Relaxed structures from a DFT study of an O vacancy in amorphous Ga-Zn oxide (Ga:Zn = 2:1)

They can include metastable forms and reference structures, such as a clean host or a free molecule. Learned potentials proposed many of the starting structures, and made any amorphous part.

A periodic cell (Ga48O95Zn24), relaxed in HSE06:
167
Lattice="12.7882 0 0 0 12.7882 0 0 0 12.7882" pbc="T T T"
O 8.435 10.724 0.023
O 12.516 1.653 0.148
O 8.966 6.07 0.09
Ga 2.384 7.721 0.239
Ga 5.582 3.6 0.346
O 5.932 5.42 0.26
Zn 5.15 9.097 0.486
O 0.967 6.583 0.597
Zn 7.27 6.86 0.723
O 10.996 12.206 0.662
O 3.532 0.534 0.786
O 6.928 2.457 0.818
Ga 12.46 3.329 0.913
Ga 12.757 12.754 0.936
O 4.113 7.518 1.088
O 11.09 9.327 1.224
O 1.593 9.06 1.289
O 7.861 0.151 1.443
Zn 2.647 4.452 1.369
Ga 4.276 11.751 1.391
O 5.781 10.691 1.52
O 10.952 4.072 1.59
Ga 9.864 5.63 1.608
Zn 12.546 7.997 1.567
Ga 7.55 11.102 1.582
Zn 9.82 0.586 1.743
O 4.316 3.33 1.679
O 1.117 3.459 1.954
Ga 3.78 1.683 2.212
Ga 6.869 1.422 2.395
Ga 9.612 2.98 2.413
O 10.831 6.93 2.407
O 8.021 7.659 2.451
Zn 9.659 8.899 2.541
O 8.691 4.597 2.59
O 5.246 0.557 2.687
O 0.417 12.588 2.73
O 2.776 5.737 2.799
Ga 4.217 6.831 2.811
O 3.224 11.343 2.85
Zn 2.494 9.413 2.941
O 8.397 10.414 3.045
O 5.8 6.028 3.182
Zn 6.919 4.475 3.428
O 10.225 12.472 3.435
O 0.395 7.466 3.647
O 2.668 1.81 3.654
O 3.999 8.468 3.65
O 7.08 2.616 3.78
Zn 0.928 2.95 3.808
Ga 1.815 11.955 3.842
Ga 7.081 7.194 3.909
Ga 11.873 0.029 4.029
Ga 1.543 6.103 4.097
Ga 11.438 7.199 4.123
O 1.28 10.209 4.208
O 10.846 8.982 4.292
O 7.535 0.161 4.401
O 12.174 1.812 4.375
Ga 8.866 11.629 4.363
Zn 5.578 12.463 4.403
O 0.511 4.684 4.688
O 9.557 3.23 4.885
Ga 12.46 9.891 4.94
O 7.695 5.737 5.007
Ga 8.15 1.799 5.161
Ga 4.733 9.016 5.225
O 10.91 5.923 5.345
O 5.346 10.773 5.267
Ga 3.096 1.515 5.442
Ga 9.306 4.986 5.439
O 2.789 6.474 5.401
O 6.222 7.914 5.362
O 12.199 11.693 5.437
O 1.899 0.065 5.48
O 4.835 0.994 5.706
Ga 10.994 2.199 5.708
O 9.67 0.95 6.025
O 9.269 11.009 6.023
Zn 3.271 4.794 6.151
O 2.617 3.034 6.295
Ga 12.395 5.025 6.324
O 12.234 8.823 6.407
Zn 10.224 9.331 6.356
Zn 6.377 6.279 6.556
O 3.654 8.962 6.746
O 7.335 2.421 6.755
O 11.703 3.379 6.885
Ga 0.724 12.637 6.995
O 4.946 5.104 7.133
Zn 2.262 7.295 7.067
Ga 5.557 11.128 7.051
Ga 5.885 1.331 7.186
Ga 10.153 12.298 7.205
O 11.886 0.755 7.346
O 8.975 4.998 7.286
O 1.196 5.438 7.303
O 9.242 7.977 7.371
O 6.62 12.479 7.628
O 3.893 11.592 7.75
O 6.237 9.639 7.835
O 1.083 10.997 7.779
O 11.02 10.784 7.938
Ga 8.349 3.418 8.013
Ga 12.618 9.567 8.043
Ga 2.732 10.111 7.963
O 1.908 0.935 8.116
O 11.586 5.872 8.073
Zn 2.04 2.896 8.169
Ga 9.876 6.425 8.229
Ga 7.744 8.666 8.214
O 6.682 7.133 8.363
Zn 4.913 8.299 8.411
O 1.477 8.591 8.414
Ga 11.688 2.259 8.523
O 4.776 1.658 8.601
O 3.468 6.975 8.706
Ga 3.498 0.303 8.781
O 9.775 2.493 8.762
Ga 4.331 5.343 8.848
Ga 0.353 5.333 8.926
O 9.264 12.455 8.907
O 0.282 3.458 9.235
O 7.188 3.782 9.326
O 3.135 4.032 9.338
O 11.488 8.832 9.356
Zn 7.299 11.865 9.407
O 8.414 9.83 9.529
O 3.654 9.557 9.61
Ga 10.249 10.272 9.563
Zn 7.185 5.696 9.745
Ga 9.081 1.211 9.918
O 9.051 6.354 9.891
Zn 6.002 2.387 10.016
Ga 2.403 7.95 10.022
O 11.945 1.342 10.17
O 5.346 5.636 10.346
O 1.044 6.325 10.275
O 7.267 0.933 10.409
O 3.61 12.398 10.471
Ga 4.444 10.781 10.812
O 6.284 10.765 10.764
Zn 12.356 8.408 10.929
Ga 0.26 2.481 11.056
Ga 3.285 3.5 11.093
O 10.904 11.023 11.099
O 2.055 2.156 11.206
O 1.334 8.842 11.382
Zn 11.107 0.151 11.509
O 4.952 2.872 11.547
Ga 9.73 6.99 11.497
O 3.468 7.503 11.514
Ga 7.685 9.576 11.467
O 9.439 8.773 11.65
O 9.55 1.298 11.672
O 11.532 6.868 11.751
Zn 2.556 0.427 11.909
Ga 0.268 5.847 11.887
O 12.7 4.074 11.999
Ga 4.592 6.116 11.973
O 3.157 4.879 12.309
O 6.612 8.294 12.3
Zn 7.767 1.17 12.377
O 1.077 12.062 12.483
Zn 1.755 10.338 12.559
O 3.817 10.522 12.592
Ga 10.302 10.339 12.725

A periodic cell (Ga48O95Zn24), relaxed in r2SCAN:
167
Lattice="12.7882 0 0 0 12.7882 0 0 0 12.7882" pbc="T T T"
O 8.458 10.727 0.011
O 8.968 6.099 0.107
O 12.486 1.69 0.196
Ga 2.387 7.758 0.241
Ga 5.588 3.579 0.349
O 5.93 5.404 0.259
Zn 5.167 9.093 0.507
O 0.956 6.633 0.632
Zn 7.228 6.853 0.69
O 11.009 12.183 0.661
O 3.527 0.552 0.786
O 6.916 2.407 0.805
Ga 12.76 12.78 0.948
Ga 12.448 3.367 0.979
O 4.115 7.527 1.106
O 11.073 9.281 1.248
O 1.631 9.123 1.307
Zn 2.649 4.455 1.365
Ga 4.319 11.782 1.389
O 7.907 0.141 1.453
O 5.809 10.69 1.521
Zn 12.621 8.126 1.605
Ga 7.58 11.094 1.576
Zn 9.861 0.621 1.735
O 4.325 3.349 1.701
O 10.979 4.151 1.729
Ga 9.799 5.64 1.659
O 1.135 3.462 1.992
Ga 3.789 1.694 2.218
Ga 6.901 1.401 2.413
O 7.786 7.743 2.388
Ga 9.619 2.99 2.48
O 8.584 4.553 2.518
Zn 9.546 8.82 2.474
O 10.476 7.01 2.635
O 5.258 0.553 2.674
O 0.436 12.614 2.736
O 2.727 5.748 2.79
Ga 4.171 6.84 2.831
Zn 2.562 9.482 2.935
O 3.298 11.389 2.881
O 8.443 10.393 3.037
O 5.709 5.984 3.266
Zn 6.854 4.465 3.427
O 10.254 12.491 3.437
O 0.283 7.456 3.523
O 2.666 1.757 3.663
O 4.02 8.495 3.654
O 7.064 2.619 3.793
Zn 0.954 2.951 3.849
Ga 1.867 12.028 3.833
Ga 6.991 7.199 3.906
Ga 1.46 6.124 4.047
Ga 11.905 0.001 4.059
Ga 11.38 7.257 4.209
O 1.301 10.272 4.152
O 7.524 0.179 4.347
Ga 8.868 11.655 4.326
O 12.212 1.795 4.403
Zn 5.545 12.462 4.395
O 10.896 9.042 4.548
O 0.467 4.692 4.691
O 9.575 3.273 4.81
O 7.68 5.758 4.996
Ga 12.584 9.87 5.049
Ga 8.14 1.805 5.157
Ga 4.697 9.036 5.258
O 5.35 10.787 5.281
Ga 9.29 5.019 5.442
O 10.903 5.951 5.421
O 2.648 6.58 5.38
O 6.184 7.92 5.397
O 1.913 0.076 5.513
Ga 3.098 1.545 5.475
O 12.207 11.678 5.5
O 4.843 1.011 5.714
Ga 10.99 2.249 5.669
O 9.677 0.997 6.016
O 9.165 11.1 6.026
Zn 3.1 4.913 6.214
O 2.557 3.075 6.278
Zn 10.059 9.408 6.328
Ga 12.386 5.035 6.356
O 0.019 8.647 6.394
Zn 6.309 6.26 6.539
O 7.344 2.437 6.755
O 3.585 9.008 6.753
O 11.707 3.368 6.901
Zn 1.989 7.509 6.946
Ga 0.732 12.635 7.014
O 4.869 5.103 7.099
Ga 5.562 11.146 7.068
Ga 5.893 1.347 7.198
Ga 10.205 12.309 7.163
O 8.991 4.985 7.294
O 1.205 5.437 7.318
O 11.874 0.707 7.399
O 9.233 7.978 7.356
O 6.649 12.491 7.636
O 6.207 9.63 7.845
O 10.992 10.638 7.774
O 1.066 11.014 7.843
O 3.899 11.626 7.769
Ga 8.363 3.409 8.034
Ga 12.637 9.511 8.032
Ga 2.73 10.152 8.034
O 1.905 0.957 8.132
O 11.603 5.881 8.107
Zn 2.02 2.911 8.167
Ga 9.883 6.43 8.233
Ga 7.715 8.64 8.216
O 6.662 7.105 8.346
Zn 4.868 8.286 8.376
Ga 11.696 2.245 8.539
O 1.486 8.635 8.55
O 4.783 1.689 8.612
O 3.442 6.991 8.685
Ga 3.504 0.336 8.803
O 9.78 2.454 8.768
Ga 4.291 5.363 8.829
O 9.371 12.371 8.919
Ga 0.379 5.336 8.96
O 0.267 3.461 9.267
O 7.198 3.78 9.345
O 3.1 4.043 9.338
O 11.471 8.815 9.342
Zn 7.311 11.838 9.4
O 8.404 9.83 9.508
Ga 10.244 10.293 9.506
O 3.684 9.578 9.64
Zn 7.163 5.699 9.738
Ga 9.121 1.152 9.921
O 9.031 6.365 9.887
Zn 6.022 2.384 10.034
Ga 2.427 7.927 10.045
O 11.95 1.337 10.203
O 5.325 5.606 10.337
O 1.079 6.317 10.313
O 7.293 0.907 10.376
O 3.625 12.425 10.493
Ga 4.465 10.8 10.832
O 6.308 10.797 10.787
Zn 12.371 8.456 10.923
Ga 0.235 2.503 11.107
Ga 3.279 3.508 11.09
O 10.948 10.981 11.073
O 2.036 2.177 11.236
O 1.348 8.838 11.438
Zn 11.139 0.105 11.506
O 4.942 2.854 11.549
Ga 9.734 6.991 11.494
O 3.497 7.52 11.53
Ga 7.686 9.574 11.461
O 9.564 1.236 11.685
O 11.537 6.898 11.73
O 9.437 8.774 11.652
Zn 2.558 0.452 11.914
Ga 0.266 5.877 11.922
Ga 4.592 6.109 11.97
O 12.668 4.103 12.052
O 3.143 4.886 12.314
O 6.589 8.287 12.254
Zn 7.777 1.134 12.375
O 1.063 12.093 12.466
Zn 1.775 10.381 12.552
O 3.831 10.543 12.613
Ga 10.322 10.31 12.715

A periodic cell (Ga48O95Zn24), relaxed in HSE06:
167
Lattice="12.7882 0 0 0 12.7882 0 0 0 12.7882" pbc="T T T"
O 8.467 10.688 0.043
O 8.966 6.136 0.115
O 12.479 1.677 0.202
Ga 2.397 7.751 0.243
O 5.91 5.398 0.251
Ga 5.58 3.571 0.35
Zn 5.176 9.091 0.504
O 0.958 6.64 0.616
Zn 7.206 6.857 0.67
O 11.031 12.154 0.66
O 3.557 0.552 0.785
O 6.91 2.403 0.809
Ga 12.434 3.357 0.966
Ga 12.769 12.773 0.955
O 4.104 7.556 1.132
O 11.048 9.237 1.242
O 1.64 9.124 1.299
Zn 2.649 4.445 1.375
Ga 4.32 11.777 1.389
O 7.897 0.131 1.452
O 5.808 10.693 1.525
Zn 12.646 8.154 1.603
Ga 7.576 11.086 1.591
Zn 9.859 0.572 1.721
O 4.318 3.335 1.693
O 10.948 4.15 1.675
Ga 9.777 5.641 1.661
O 1.106 3.481 1.987
Ga 3.798 1.683 2.225
Ga 6.899 1.394 2.412
Ga 9.581 2.983 2.385
O 7.713 7.769 2.372
Zn 9.494 8.801 2.448
O 8.552 4.532 2.468
O 5.263 0.553 2.688
O 10.359 6.991 2.716
O 0.433 12.621 2.746
O 2.717 5.757 2.786
Ga 4.162 6.844 2.841
Zn 2.577 9.491 2.927
O 3.283 11.4 2.869
O 8.449 10.4 3.05
O 5.686 5.971 3.288
Zn 6.859 4.46 3.443
O 10.26 12.494 3.443
O 0.241 7.422 3.494
O 2.671 1.778 3.658
O 4.007 8.489 3.678
O 7.072 2.608 3.79
Zn 0.94 2.951 3.838
Ga 1.856 12.018 3.837
Ga 6.969 7.193 3.899
Ga 1.438 6.117 4.032
Ga 11.906 0.007 4.071
O 1.291 10.266 4.131
Ga 11.356 7.258 4.216
Ga 8.879 11.662 4.337
O 7.538 0.18 4.358
O 12.199 1.8 4.402
Zn 5.563 12.473 4.415
O 10.928 9.036 4.604
O 0.462 4.688 4.693
O 9.554 3.288 4.841
O 7.689 5.765 4.98
Ga 12.598 9.875 5.064
Ga 8.15 1.81 5.158
Ga 4.702 9.04 5.265
O 5.347 10.789 5.29
O 10.908 5.948 5.435
O 2.605 6.586 5.372
O 6.18 7.92 5.392
O 1.913 0.085 5.503
Ga 3.097 1.555 5.465
Ga 9.291 5.031 5.454
O 12.232 11.681 5.499
O 4.837 1.019 5.717
Ga 10.975 2.272 5.653
O 9.69 1.003 6.016
O 9.189 11.117 6.034
Zn 3.088 4.93 6.207
O 2.566 3.082 6.272
Ga 12.387 5.026 6.357
O 0.087 8.675 6.415
Zn 10.06 9.422 6.354
Zn 6.304 6.267 6.537
O 7.348 2.427 6.757
O 3.592 9.014 6.761
O 11.712 3.359 6.896
Zn 1.949 7.556 6.915
Ga 0.742 12.642 7.018
O 4.854 5.12 7.093
Ga 5.563 11.139 7.074
Ga 5.894 1.344 7.194
Ga 10.207 12.322 7.188
O 8.974 4.994 7.298
O 1.189 5.442 7.321
O 11.882 0.697 7.416
O 9.238 7.981 7.374
O 6.637 12.49 7.633
O 6.218 9.625 7.836
O 10.995 10.643 7.801
O 3.908 11.621 7.78
O 1.086 11.032 7.855
Ga 8.365 3.407 8.026
Ga 12.662 9.543 8.045
Ga 2.744 10.152 8.049
O 1.922 0.96 8.125
O 11.589 5.864 8.117
Zn 2.023 2.915 8.155
Ga 9.878 6.423 8.239
Ga 7.718 8.639 8.221
O 6.666 7.108 8.345
Zn 4.875 8.287 8.377
Ga 11.693 2.243 8.534
O 4.792 1.682 8.61
O 1.508 8.66 8.574
O 3.451 6.996 8.701
Ga 3.512 0.335 8.8
O 9.785 2.473 8.775
Ga 4.281 5.363 8.823
O 9.355 12.411 8.915
Ga 0.368 5.332 8.959
O 0.266 3.457 9.26
O 7.207 3.777 9.336
O 3.103 4.039 9.338
O 11.51 8.815 9.339
Zn 7.336 11.864 9.392
O 8.416 9.828 9.501
Ga 10.259 10.243 9.528
Zn 7.167 5.691 9.725
O 3.712 9.583 9.65
Ga 9.126 1.177 9.929
O 9.034 6.365 9.892
Zn 6.022 2.392 10.029
Ga 2.464 7.941 10.05
O 11.941 1.345 10.204
O 5.326 5.588 10.321
O 1.051 6.325 10.311
O 7.303 0.93 10.384
O 3.634 12.426 10.488
Ga 4.491 10.814 10.831
O 6.331 10.816 10.782
Zn 12.43 8.365 10.879
Ga 0.238 2.499 11.094
Ga 3.275 3.496 11.085
O 10.929 10.986 11.074
O 2.032 2.17 11.238
O 1.377 8.827 11.438
Zn 11.138 0.103 11.508
O 4.941 2.861 11.546
Ga 9.739 6.997 11.491
O 3.511 7.499 11.541
Ga 7.695 9.584 11.458
O 9.45 8.783 11.618
O 9.565 1.235 11.692
O 11.535 6.87 11.725
Zn 2.572 0.449 11.918
Ga 0.268 5.858 11.926
Ga 4.583 6.071 11.942
O 12.673 4.088 12.045
O 6.593 8.302 12.235
O 3.135 4.868 12.309
Zn 7.774 1.137 12.373
Zn 1.794 10.377 12.538
O 1.083 12.091 12.487
O 3.85 10.551 12.604
Ga 10.33 10.295 12.711
